Relaxed surfaces of GaZnCu2Si2S3P3 (P2)

Miller indices refer to the conventional cell with roughly a = 5.3 Å, b = 31.6 Å, c = 5.3 Å, beta = 90.1°. A slab's termination, or an adsorbate's site, needn't be the most stable one. Unless it was free, the lattice is the bulk crystal's, which may come from another functional.

A (160) slab (24 Cu, 12 Ga, 36 P, 36 S, 24 Si and 12 Zn atoms), relaxed in r2SCAN+rVV10 with the first 48 atoms held:
144
Lattice="5.2838 0 0 0.0318 44.5371 0 0 0 23.6658" pbc="T T F"
S 4.069 29.631 10.813
S 3.931 33.413 10.832
Si 2.666 35.153 10.844
S 3.916 36.904 10.81
Cu 2.668 38.803 10.781
P 3.918 7.427 10.899
Cu 2.66 27.795 10.909
Zn 2.663 31.476 10.879
S 3.985 40.657 10.867
Zn 2.671 42.596 10.865
P 4.027 44.492 10.949
Ga 2.642 1.874 10.97
P 4.026 3.779 10.968
Si 2.645 5.567 10.951
Si 2.647 9.291 10.964
P 3.927 11.149 11.033
Cu 2.65 13.004 10.965
P 4.02 14.794 10.97
Ga 2.652 16.709 10.959
P 4.002 18.635 10.986
Si 2.655 20.423 10.962
S 3.867 22.214 10.952
Cu 2.658 24.14 10.967
S 4.039 25.939 11.026
S 1.415 35.089 12.594
S 1.352 38.857 12.636
S 1.252 27.666 12.744
Cu 5.302 29.583 12.729
Cu 5.305 33.25 12.684
Zn 5.308 36.954 12.677
Ga 5.31 40.722 12.734
Cu 5.284 3.7 12.828
P 1.371 5.483 12.809
Ga 5.286 7.405 12.821
P 1.368 9.329 12.823
Si 5.289 11.123 12.827
P 1.28 12.978 12.755
Si 5.292 14.847 12.84
Cu 5.294 18.518 12.8
S 1.444 20.382 12.752
Zn 5.297 22.217 12.787
S 1.276 24.167 12.767
Si 5.3 25.91 12.768
S 1.396 31.396 12.815
P 1.315 42.648 12.761
Si 5.313 44.497 12.799
P 1.258 1.839 12.874
P 1.303 16.703 12.885
P 4.065 7.563 6.732
P 3.963 22.349 6.828
S 4.13 33.281 6.76
P 4.335 3.841 7.031
S 3.905 37.104 7.041
S 4.137 44.48 7.042
P 4.263 18.562 7.077
S 3.915 40.568 7.1
P 3.992 11.164 7.157
P 4.061 14.799 7.204
S 3.862 25.827 7.249
S 4.174 29.639 7.233
Zn 3.095 1.946 7.506
Ga 3.085 5.692 7.633
Zn 3.052 34.951 7.601
Cu 3.105 42.595 7.567
Cu 3.059 16.754 7.683
Ga 3.048 20.417 7.651
Cu 3.039 31.577 7.67
Si 3.132 9.196 7.767
Si 3.002 23.986 7.799
Cu 3.055 27.814 7.812
Si 3.043 38.811 7.815
Si 3.015 13.029 7.924
Cu 5.04 33.265 8.814
Cu 5.05 7.504 8.909
Cu 5.08 22.254 8.872
Cu 5.254 36.92 8.935
S 1.291 38.812 8.941
S 1.366 42.666 8.93
Ga 5.273 0.017 8.98
P 1.336 1.922 9.019
Si 0.019 3.764 9.027
P 1.303 16.76 9.035
Si 5.244 18.585 9.038
Si 5.278 29.686 9.005
S 1.236 31.459 9.029
Zn 0.032 40.845 8.984
P 1.251 5.684 9.139
P 1.363 9.175 9.123
Ga 0.051 11.136 9.122
Si 5.252 14.968 9.066
S 1.32 24.069 9.088
Zn 0.022 26.046 9.057
S 1.277 27.938 9.099
S 1.369 35.096 9.121
P 1.268 13.109 9.196
P 1.252 20.482 9.184
S 4.069 25.851 14.533
S 3.907 29.609 14.541
S 3.838 33.192 14.473
S 3.887 36.864 14.531
P 3.86 3.64 14.563
S 3.785 18.518 14.62
Si 2.679 31.353 14.558
P 4.017 0 14.704
Si 2.68 5.528 14.682
P 3.897 7.471 14.718
P 4.014 10.957 14.684
P 4.062 14.838 14.728
Si 2.696 16.609 14.658
Cu 2.566 24.087 14.674
Cu 2.461 35.032 14.659
Zn 2.614 38.844 14.709
P 3.988 40.721 14.654
Si 2.571 1.756 14.75
Ga 2.622 12.945 14.774
Cu 2.438 20.469 14.82
S 4.128 22.146 14.791
Zn 2.503 27.698 14.785
Ga 2.599 42.669 14.771
Cu 2.39 9.223 14.886
Zn 0.373 33.276 15.809
Zn 0.353 18.419 15.885
Si 0.654 22.117 15.885
Cu 0.387 29.445 15.917
Ga 0.35 3.581 16.021
Si 0.462 7.502 15.969
Cu 0.507 25.734 15.997
Ga 0.266 37.042 16.026
Si 0.528 11.027 16.064
Cu 0.499 14.622 16.112
Si 0.407 40.763 16.093
Cu 0.455 44.421 16.144
S 1.513 31.388 16.327
S 1.597 16.621 16.494
P 1.462 5.61 16.568
S 1.283 35.163 16.61
P 1.55 1.76 16.7
S 1.468 23.836 16.671
S 1.343 27.636 16.696
P 1.534 12.789 16.839
S 1.279 20.322 16.794
P 1.355 38.899 16.758
P 1.437 42.508 16.816
P 1.314 9.215 17.009

A (101) slab (24 Cu, 12 Ga, 36 P, 36 S, 24 Si and 12 Zn atoms), relaxed in r2SCAN+rVV10 with the first 48 atoms held:
144
Lattice="7.4832 0 0 0 31.2201 0 0 0 23.6571" pbc="T T F"
P 1.869 1.313 10.832
P 5.606 6.515 10.815
P 1.873 11.73 10.808
S 5.506 16.919 10.827
P 5.614 1.313 10.923
Si 3.742 5.249 10.877
Cu 0 5.279 10.877
P 1.877 6.515 10.94
Si 0 10.481 10.877
Cu 3.742 10.472 10.877
P 5.61 11.73 10.947
Cu 0 15.646 10.877
Si 3.742 15.67 10.877
S 1.977 16.919 10.928
Si 0 20.804 10.877
Cu 3.742 20.8 10.877
S 1.772 22.019 10.855
S 5.711 22.019 10.9
Cu 0 25.89 10.877
Si 3.742 25.912 10.877
S 1.958 27.115 10.892
S 5.525 27.115 10.863
Zn 3.742 31.144 10.877
Ga 0 31.164 10.877
S 0.012 19.583 12.647
S 3.764 24.684 12.643
Si 5.609 2.636 12.746
Ga 1.867 2.673 12.746
P 7.41 4.007 12.728
Si 1.867 7.868 12.746
Ga 5.609 7.87 12.746
P 0.06 9.22 12.743
P 3.674 9.22 12.749
Ga 1.867 13.065 12.746
Si 5.609 13.101 12.746
P 3.78 14.434 12.744
P 7.438 14.434 12.749
Zn 5.609 18.23 12.746
Cu 1.867 18.279 12.746
Zn 1.867 23.359 12.746
Cu 5.609 23.352 12.746
Cu 1.867 28.425 12.746
Zn 5.609 28.482 12.746
S 0.044 29.787 12.707
P 3.808 4.007 12.764
S 3.723 19.583 12.846
S 7.454 24.684 12.849
S 3.691 29.787 12.786
S 1.852 21.963 6.84
S 5.618 27.022 6.838
P 5.683 1.423 6.859
P 1.835 6.645 6.889
P 5.578 11.864 6.854
S 5.701 16.923 6.886
S 1.724 17.032 6.992
P 1.936 1.46 7.071
P 5.673 6.639 7.106
P 1.903 11.881 7.091
S 5.385 22.12 7.066
S 1.674 27.239 7.071
Zn 0.025 0.296 7.583
Ga 3.858 0.351 7.569
Cu 3.712 5.65 7.576
Si 3.811 10.89 7.617
Cu 7.436 10.859 7.592
Cu 3.717 16.041 7.556
Si 7.449 16.021 7.577
Cu 7.375 21.199 7.623
Cu 3.644 26.307 7.619
Si 0.084 5.654 7.65
Si 3.58 21.32 7.822
Si 7.356 26.458 7.847
Cu 5.684 18.079 8.848
Cu 2.076 23.092 8.81
Cu 5.855 28.207 8.799
Ga 5.612 2.594 8.895
Ga 1.857 7.81 8.922
Ga 5.582 12.978 8.901
S 3.817 19.532 8.919
S 0.151 24.637 8.911
Si 1.898 2.609 8.964
P 0.063 3.933 9.043
P 3.696 3.976 9.016
Si 5.613 7.838 8.963
P 3.786 9.17 9.001
P 7.424 9.19 9.049
Si 1.876 13.051 8.95
P 0.016 14.385 9.011
P 3.696 14.41 9.043
Zn 1.899 18.23 9.008
Zn 5.707 23.398 9.028
Zn 2.052 28.554 9.035
S 3.995 29.732 8.954
S 7.455 19.541 9.132
S 3.749 24.651 9.123
S 0.059 29.729 9.065
P 5.618 11.72 14.543
P 5.645 1.321 14.555
Si 7.461 5.295 14.615
P 1.893 6.506 14.551
Si 3.705 10.51 14.619
Si 7.444 15.69 14.639
S 1.769 16.873 14.563
Si 3.751 20.818 14.637
S 1.921 21.957 14.588
S 5.548 21.99 14.575
Si 0.014 25.912 14.646
S 1.822 27.077 14.583
S 5.667 27.065 14.598
P 1.9 1.339 14.674
P 5.554 6.516 14.709
P 1.787 11.709 14.703
S 5.598 16.825 14.661
Zn 0.008 31.111 14.728
Ga 3.775 31.15 14.679
Cu 3.69 5.064 14.827
Cu 7.401 10.238 14.826
Cu 7.456 20.601 14.816
Cu 3.743 25.7 14.815
Cu 3.611 15.306 14.873
Si 5.828 8.376 15.936
Cu 5.783 18.599 15.942
Cu 2.055 23.712 15.933
Si 2.081 3.122 15.972
Si 2.051 13.547 15.96
Zn 1.668 18.691 16.022
Zn 5.424 23.763 16.04
Cu 5.712 28.811 15.954
Zn 1.809 28.852 16.043
Ga 5.586 3.042 16.087
Ga 1.802 8.261 16.071
Ga 5.511 13.442 16.097
S 3.759 19.593 16.34
S 0.034 24.696 16.356
P 3.873 9.358 16.547
S 3.8 29.835 16.489
P 0.155 4.175 16.56
P 0.092 14.536 16.56
S 7.466 29.936 16.665
S 7.418 19.674 16.874
S 3.694 24.785 16.87
P 3.744 4.075 16.986
P 7.475 9.291 17.011
P 3.693 14.448 17.057

A (10-1) slab (24 Cu, 12 Ga, 36 P, 36 S, 24 Si and 12 Zn atoms), relaxed in r2SCAN+rVV10 with the first 48 atoms held:
144
Lattice="7.4757 0 0 0 31.2201 0 0 0 23.6695" pbc="T T F"
P 1.894 4.007 10.812
P 5.611 9.22 10.818
P 1.874 14.434 10.84
S 5.574 29.787 10.834
Si 0.007 5.249 10.881
Cu 3.745 5.279 10.881
P 1.879 9.22 10.945
Cu 0.007 10.472 10.881
Si 3.745 10.481 10.881
P 5.616 14.434 10.923
Cu 3.745 15.646 10.881
Si 0.007 15.67 10.881
S 1.975 19.583 10.896
S 5.515 19.583 10.866
Cu 0.007 20.8 10.881
Si 3.745 20.804 10.881
S 1.773 24.684 10.856
S 5.717 24.684 10.907
Si 0.007 25.912 10.881
Cu 3.745 25.89 10.881
S 1.916 29.787 10.928
Zn 0.007 31.144 10.881
Ga 3.745 31.164 10.881
P 5.596 4.007 10.951
S 0.061 16.919 12.646
P 3.794 1.313 12.75
P 0.073 6.515 12.745
P 7.417 11.73 12.75
S 3.771 22.019 12.653
S 0.025 27.115 12.665
P 7.441 1.313 12.754
Si 5.617 2.636 12.752
Ga 1.88 2.673 12.752
P 3.686 6.515 12.759
Si 1.88 7.868 12.752
Ga 5.617 7.87 12.752
P 3.818 11.73 12.754
Ga 1.88 13.065 12.752
Si 5.617 13.101 12.752
Zn 5.617 18.23 12.752
Cu 1.88 18.279 12.752
Zn 1.88 23.359 12.752
Cu 5.617 23.352 12.752
S 3.734 27.115 12.839
Cu 1.88 28.425 12.752
Zn 5.617 28.482 12.752
S 3.698 16.919 12.858
S 7.464 22.019 12.851
S 5.62 19.683 6.836
S 1.856 24.741 6.849
P 5.574 3.881 6.851
P 1.849 9.073 6.88
P 5.647 14.359 6.915
S 5.621 29.739 6.855
S 1.823 29.661 6.952
P 1.89 3.873 7.09
P 5.659 9.083 7.096
P 1.974 14.335 7.12
S 1.673 19.448 7.081
S 5.366 24.596 7.08
Ga 7.451 30.833 7.47
Zn 3.731 30.861 7.469
Si 3.806 4.852 7.618
Cu 7.423 4.899 7.583
Si 0.087 10.058 7.624
Cu 3.709 10.093 7.589
Cu 3.643 20.391 7.623
Cu 7.367 25.495 7.624
Si 3.874 15.245 7.713
Cu 0.037 15.306 7.659
Si 3.57 25.417 7.83
Si 7.353 20.246 7.855
Cu 5.858 18.514 8.79
Cu 2.069 23.612 8.817
Si 1.863 2.675 8.934
Ga 5.604 2.754 8.894
Ga 1.859 7.929 8.926
Ga 5.611 13.123 8.927
S 0.154 22.065 8.922
S 3.78 27.188 8.95
Cu 5.643 28.625 8.854
P 0.026 1.324 8.97
P 3.698 1.329 9.009
P 3.786 6.57 9.003
Si 5.613 7.902 8.965
P 0.065 11.78 9.011
P 3.685 11.762 9.04
Si 1.883 13.123 8.978
S 4 17.018 8.953
Zn 2.038 18.161 9.048
Zn 5.706 23.312 9.034
Zn 1.843 28.499 8.992
P 7.421 6.547 9.058
S 3.749 22.055 9.123
S 7.423 27.156 9.121
S 0.046 16.99 9.155
P 5.633 4.03 14.548
Si 3.708 5.228 14.627
P 1.912 9.229 14.556
Si 7.474 10.44 14.625
P 5.69 14.441 14.553
Si 3.792 15.653 14.631
S 1.832 19.618 14.587
S 5.686 19.627 14.602
Si 0.031 20.796 14.649
S 1.941 24.741 14.597
S 5.565 24.709 14.578
Si 3.771 25.885 14.638
S 1.847 29.852 14.586
P 1.756 4.066 14.703
P 5.567 9.22 14.715
P 1.898 14.416 14.676
S 5.617 29.842 14.676
Ga 7.47 31.203 14.713
Zn 3.727 0.026 14.772
Cu 7.39 5.537 14.839
Cu 3.707 10.683 14.832
Cu 0.047 15.729 14.769
Cu 3.757 20.988 14.813
Cu 0.004 26.101 14.819
Si 5.842 7.355 15.938
Si 2.148 12.6 15.939
Cu 5.825 17.867 15.929
Cu 2.063 22.987 15.941
Zn 1.74 17.832 16.02
Zn 5.427 22.94 16.041
Zn 1.724 28.047 16.019
Cu 5.79 28.066 15.959
Si 1.906 2.322 16.079
Ga 5.544 2.337 16.128
Ga 1.821 7.478 16.08
Ga 5.594 12.707 16.078
S 3.829 16.853 16.358
S 0.046 22.003 16.362
S 3.782 27.066 16.367
P 0.191 11.599 16.538
P 3.888 6.371 16.556
P 0.062 1.276 16.73
S 0.008 16.765 16.798
P 3.647 1.274 16.875
S 3.704 21.904 16.867
S 7.469 27.038 16.866
P 0.01 6.46 17.033
P 3.78 11.658 17.007

A (010) slab (16 Cu, 8 Ga, 24 P, 24 S, 16 Si and 8 Zn atoms), relaxed in r2SCAN+rVV10 with the first 68 atoms held:
96
Lattice="7.4757 0 0 -0.0142 7.4832 0 0 0 45.4096" pbc="T T F"
Zn 1.865 1.871 12.199
Cu 5.603 1.871 12.192
Cu 1.858 5.612 12.192
Zn 5.596 5.612 12.199
S 5.504 0.025 13.524
S 5.703 3.716 13.524
S 1.759 3.767 13.524
S 1.958 7.458 13.524
Cu 0 0 14.73
Cu 3.731 3.742 14.73
Si 3.738 0 14.752
Si -0.007 3.742 14.752
S 3.72 1.784 15.955
S 0.011 1.958 15.955
S 7.451 5.525 15.955
S 3.741 5.699 15.955
Cu 1.865 1.871 17.265
Zn 5.603 1.871 17.322
Zn 1.858 5.612 17.322
Cu 5.596 5.612 17.265
S 1.829 0.047 18.627
S 1.902 3.694 18.627
S 5.56 3.789 18.627
S 5.632 7.436 18.627
Ga 0 0 20.004
Zn 3.738 0 19.985
Zn -0.007 3.742 19.985
Ga 3.731 3.742 20.004
P 3.78 1.873 21.373
P 7.427 1.869 21.373
P 0.035 5.615 21.373
P 3.682 5.61 21.373
Ga 1.865 1.871 22.733
Si 5.603 1.871 22.696
Si 1.858 5.612 22.696
Ga 5.596 5.612 22.733
P 5.625 0.07 24.068
P 5.582 3.672 24.068
P 1.88 3.811 24.068
P 1.837 7.414 24.068
Cu 0 0 25.339
Si 3.738 0 25.309
Si -0.007 3.742 25.309
Cu 3.731 3.742 25.339
P 0.059 1.878 26.575
P 3.672 1.864 26.575
P 3.79 5.619 26.575
P 7.403 5.606 26.575
Si 1.865 1.871 27.929
Ga 5.603 1.871 27.93
Ga 1.858 5.612 27.93
Si 5.596 5.612 27.929
P 1.866 0.064 29.281
P 1.865 3.678 29.281
P 5.597 3.805 29.281
P 5.596 7.42 29.281
Si 0 0 30.541
Cu 3.738 0 30.532
Cu -0.007 3.742 30.532
Si 3.731 3.742 30.541
P 3.804 1.869 31.79
P 7.403 1.873 31.79
P 0.059 5.61 31.79
P 3.658 5.614 31.79
Ga 1.865 1.871 33.125
Ga 5.596 5.612 33.125
Si 5.603 1.871 33.161
Si 1.858 5.612 33.161
Cu 1.865 1.871 7.499
Zn 1.858 5.612 7.758
S 5.821 0.011 8.225
S 5.386 3.731 8.225
S 1.853 0.08 8.565
S 1.878 3.661 8.565
Si 7.284 0.021 9.632
Si 3.923 3.721 9.632
Cu 7.16 3.753 9.645
Cu 4.033 7.472 9.645
S 7.44 1.79 10.862
S 3.766 1.951 10.862
S 3.703 5.499 10.856
S 0.013 5.726 10.856
P 5.489 0.047 34.537
P 5.717 3.694 34.537
P 1.981 3.785 34.467
P 1.736 7.44 34.467
Si 0.166 3.803 35.765
Cu 3.838 3.774 35.773
Si 3.551 7.422 35.765
Cu 7.355 7.45 35.773
Zn 5.603 1.871 36.868
S 3.458 1.688 37.054
S 0.272 2.054 37.054
S 0.22 5.478 37.079
Cu 5.596 5.612 37.058
S 3.497 5.747 37.079

A (130) slab (24 Cu, 12 Ga, 36 P, 36 S, 24 Si and 12 Zn atoms), relaxed in r2SCAN+rVV10 with the first 54 atoms held:
144
Lattice="5.2838 0 0 0.0159 35.0273 0 0 0 28.2314" pbc="T T F"
S 1.415 34.392 11.618
S 1.449 22.898 11.725
S 4.069 28.651 11.665
P 4.006 5.356 11.788
P 1.382 11.189 11.796
P 4.025 17.033 11.811
Zn 2.65 3.533 12.311
Cu 2.66 26.94 12.34
Cu 0.021 32.677 12.288
Cu 0.011 9.505 12.38
Cu 2.655 15.334 12.375
Cu 0.016 21.146 12.362
S 3.964 1.695 12.93
P 1.268 7.756 13.015
P 3.932 13.597 13.029
P 1.308 19.452 13.02
S 4.039 25.218 13.04
S 1.396 30.96 13.002
Cu 2.663 34.936 13.438
Si 0.008 5.95 13.541
Cu 0.019 29.214 13.497
Si 2.652 11.814 13.554
Si 0.013 17.678 13.567
Cu 2.658 23.493 13.556
P 1.294 4.184 14.093
P 3.923 10.025 14.085
P 1.285 15.879 14.08
S 1.252 27.402 14.12
S 3.911 33.145 14.069
S 3.867 21.663 14.153
Ga 0.005 2.35 14.679
Si 2.65 8.278 14.725
Si 0.011 14.142 14.739
Si 2.655 19.968 14.732
Si 0.016 25.744 14.701
Si 2.66 31.496 14.657
S 1.33 0.55 15.18
S 3.925 29.843 15.199
P 4.031 6.588 15.31
P 1.373 12.44 15.305
P 4.002 18.28 15.324
S 1.276 24.092 15.254
Zn 0.019 33.787 15.822
Ga 2.647 4.783 15.917
Ga 0.008 10.615 15.914
Ga 2.652 16.445 15.91
Zn 0.013 22.249 15.893
Zn 2.658 28.021 15.859
S 1.41 31.992 16.337
S 1.444 20.498 16.443
S 4.063 26.25 16.383
P 4 2.956 16.507
P 1.376 8.789 16.514
P 4.02 14.633 16.53
P 3.389 8.766 7.173
P 0.733 14.417 7.196
P 3.299 20.245 7.241
Cu 4.673 22.021 7.83
Zn 2.943 6.554 7.889
Cu 0.464 12.258 7.926
S 3.992 4.482 7.969
Cu 3.235 18.026 8.004
S 1.734 33.28 8.092
P 1.545 10.077 8.152
P 4.206 15.754 8.181
P 1.539 21.331 8.228
S 4.36 27.359 8.182
Cu 2.727 28.665 8.537
Cu 0.071 34.545 8.486
Si 2.444 14.275 8.73
Si 5.106 8.617 8.752
Si 5.066 19.86 8.899
Cu 2.941 2.842 8.995
P 3.887 12.436 9.243
S 3.875 23.791 9.25
Cu 2.994 25.91 9.248
Cu 0.329 31.931 9.181
S 3.78 0.696 9.344
P 1.13 6.777 9.305
P 1.276 18.115 9.273
S 1.154 29.811 9.401
Ga 5.222 4.874 9.852
Si 2.643 33.948 9.908
Si 2.671 10.717 10.023
Si 2.607 22.19 10.036
Si 5.276 28.05 9.98
Si 0.029 16.41 10.05
S 1.272 3.043 10.418
S 3.906 32.28 10.507
S 1.282 26.406 10.573
P 4.032 9.066 10.66
P 1.426 14.792 10.668
P 3.996 20.581 10.739
Zn 0.032 1.21 11.115
Zn 5.213 24.547 11.119
Ga 2.616 7.22 11.161
Ga 5.258 13 11.154
Ga 2.583 18.773 11.181
Zn 2.651 30.416 11.157
Zn 2.537 1.185 17.064
Cu 5.243 7.153 17.139
Cu 2.66 12.929 17.107
Cu 0.059 18.701 17.079
Cu 2.697 24.507 17.082
Cu 5.25 30.318 17.07
P 1.206 5.356 17.641
S 3.826 34.334 17.566
P 3.92 11.154 17.671
S 1.362 28.592 17.681
P 1.395 17.022 17.764
S 4.046 22.758 17.752
Si 5.2 3.648 18.309
Si 2.6 9.48 18.303
Si 0.087 15.278 18.293
Cu 5.234 26.883 18.291
Cu 2.638 21.043 18.364
Cu 2.353 32.731 18.415
S 1.202 25.013 18.738
S 3.757 30.895 18.711
P 3.794 7.604 18.83
P 1.232 13.362 18.807
S 3.896 19.171 18.839
P 1.135 1.84 18.88
Ga 4.911 0.093 19.422
Si 2.42 5.921 19.424
Si 2.593 29.158 19.398
Si 5.104 11.731 19.459
Si 2.754 17.418 19.531
Si 0.013 23.315 19.459
Ga 0.602 7.713 19.88
Ga 3.303 13.524 19.87
Ga 3.18 1.945 20.037
Zn 3.01 25.519 20.018
S 3.91 27.59 19.99
Zn 0.299 31.371 20.006
P 3.939 4.263 20.136
P 1.337 10.009 20.12
P 4.175 15.71 20.129
Zn 0.47 19.637 20.097
S 1.315 21.729 20.075
S 1.053 33.498 20.146
S 1.437 29.731 21.02
S 4.152 23.91 21.078
S 1.611 18 21.172

A (11-1) slab (24 Cu, 12 Ga, 36 P, 36 S, 24 Si and 12 Zn atoms), relaxed in r2SCAN+rVV10 with the first 52 atoms held:
144
Lattice="7.4757 0 0 3.7308 31.4435 0 0 0 25.1454" pbc="T T F"
Si 1.872 2.395 10.641
Ga 5.61 2.431 10.645
S 5.706 19.442 10.815
S 9.245 19.445 10.785
Cu 3.738 20.653 10.945
Si 7.476 20.657 10.945
P 3.804 6.247 11.096
P 7.417 6.245 11.109
Ga 1.872 7.592 11.264
Si 5.61 7.59 11.264
S 5.504 24.511 11.382
S 9.448 24.505 11.432
Si 3.738 25.728 11.553
Cu 7.476 25.706 11.551
P 3.672 11.425 11.721
P 7.549 11.424 11.725
Ga 5.61 12.75 11.882
Si 1.872 12.785 11.886
S 9.305 29.581 11.967
S 5.646 29.569 12.061
S 3.792 16.589 12.235
Zn 3.738 30.923 12.176
Ga 7.476 30.942 12.178
S 7.429 16.563 12.446
Cu 5.61 17.927 12.502
Zn 9.348 17.878 12.497
P 1.894 3.542 12.593
P 5.596 3.525 12.731
Cu 3.745 4.796 12.813
Si 7.483 4.766 12.809
S 7.502 21.651 12.849
S 3.719 21.628 13.046
Zn 5.61 22.971 13.107
Cu 9.348 22.963 13.106
P 5.611 8.717 13.219
P 1.879 8.702 13.345
Si 3.745 9.961 13.432
Cu 7.483 9.952 13.431
S 3.755 26.71 13.467
S 7.465 26.689 13.64
Cu 5.61 28.001 13.71
Zn 9.348 28.057 13.716
P 1.874 13.891 13.861
P 5.616 13.881 13.944
Cu 3.745 15.089 14.047
Si 7.483 15.114 14.049
P 3.794 0.636 14.196
P 7.441 0.635 14.201
Si 5.617 1.949 14.356
Ga 1.88 1.986 14.36
S 5.515 19 14.5
S 9.451 18.997 14.53
S 9.322 19.952 6.837
P 7.461 6.636 6.893
S 5.382 19.693 7.052
P 3.597 6.449 7.381
S 5.567 25.026 7.422
P 3.737 11.855 7.505
S 9.083 24.851 7.63
Cu 7.349 20.541 7.71
Ga 5.633 7.505 7.934
Si 3.583 20.349 7.909
P 7.321 11.742 7.958
S 9.361 29.989 8.012
Si 1.646 7.345 8.077
S 5.554 29.894 8.092
Cu 3.603 25.684 8.282
Ga 1.917 12.783 8.542
S 7.78 17.007 8.468
Si 7.288 25.578 8.458
Cu 9.548 18.501 8.621
Si 5.372 12.685 8.652
S 3.8 16.956 8.727
Ga 3.714 31.005 8.748
Zn 7.461 31.012 8.739
Zn 5.886 18.089 8.798
P 1.897 3.842 8.945
P 5.733 3.952 8.871
Cu 7.6 5.406 8.955
Si 3.806 5.016 9.148
S 3.868 22.099 9.14
Cu 5.776 23.638 9.219
S 7.473 22.092 9.346
Zn 9.442 23.323 9.41
P 1.916 9.13 9.462
Cu 3.781 10.598 9.535
P 5.582 9.137 9.624
Si 7.497 10.331 9.701
S 7.504 27.206 9.783
Cu 9.364 28.649 9.869
S 3.674 27.168 9.957
Zn 5.575 28.508 9.994
P 5.634 14.344 10.126
Cu 7.497 15.644 10.233
P 1.837 14.333 10.255
Si 3.734 15.559 10.307
P 3.702 1.071 10.463
P 7.52 1.059 10.459
Si 3.748 20.226 14.69
P 7.547 5.855 14.771
Cu 7.477 20.362 14.813
P 3.684 5.739 14.853
Si 1.922 7.157 15.011
Ga 5.567 7.165 15.028
S 5.676 24.116 15.114
S 9.293 24.091 15.089
Si 7.501 25.261 15.279
P 3.82 10.994 15.42
P 7.448 11.027 15.434
Cu 3.743 25.447 15.473
Ga 1.903 12.339 15.696
Si 5.628 12.337 15.65
S 5.588 29.193 15.689
Cu 2.1 17.181 15.767
Zn 5.507 17.168 15.777
S 9.359 29.17 15.788
S 7.566 16.192 15.914
Ga 3.736 30.519 15.972
Zn 7.469 30.552 16.038
Cu 7.524 4.118 16.132
Cu 5.781 22.209 16.233
P 5.58 3.113 16.316
Zn 9.13 22.161 16.313
P 1.939 3.095 16.513
S 3.758 21.19 16.549
Si 7.401 9.153 16.601
Si 3.77 4.45 16.74
Cu 3.741 9.168 16.677
Zn 5.463 27.252 16.908
Cu 9.518 27.253 16.862
P 1.806 8.09 17.029
S 3.76 16.495 16.989
S 7.422 20.988 16.979
S 7.513 26.217 17.147
P 5.627 8.092 17.197
Si 3.728 14.345 17.179
Cu 7.495 14.358 17.216
Si 1.958 1.209 17.637
P 5.591 13.296 17.639
S 3.735 26.129 17.615
Ga 5.561 1.243 17.666
P 1.917 13.375 17.784
P 0.092 0.096 18.122
P 3.68 0.035 18.29
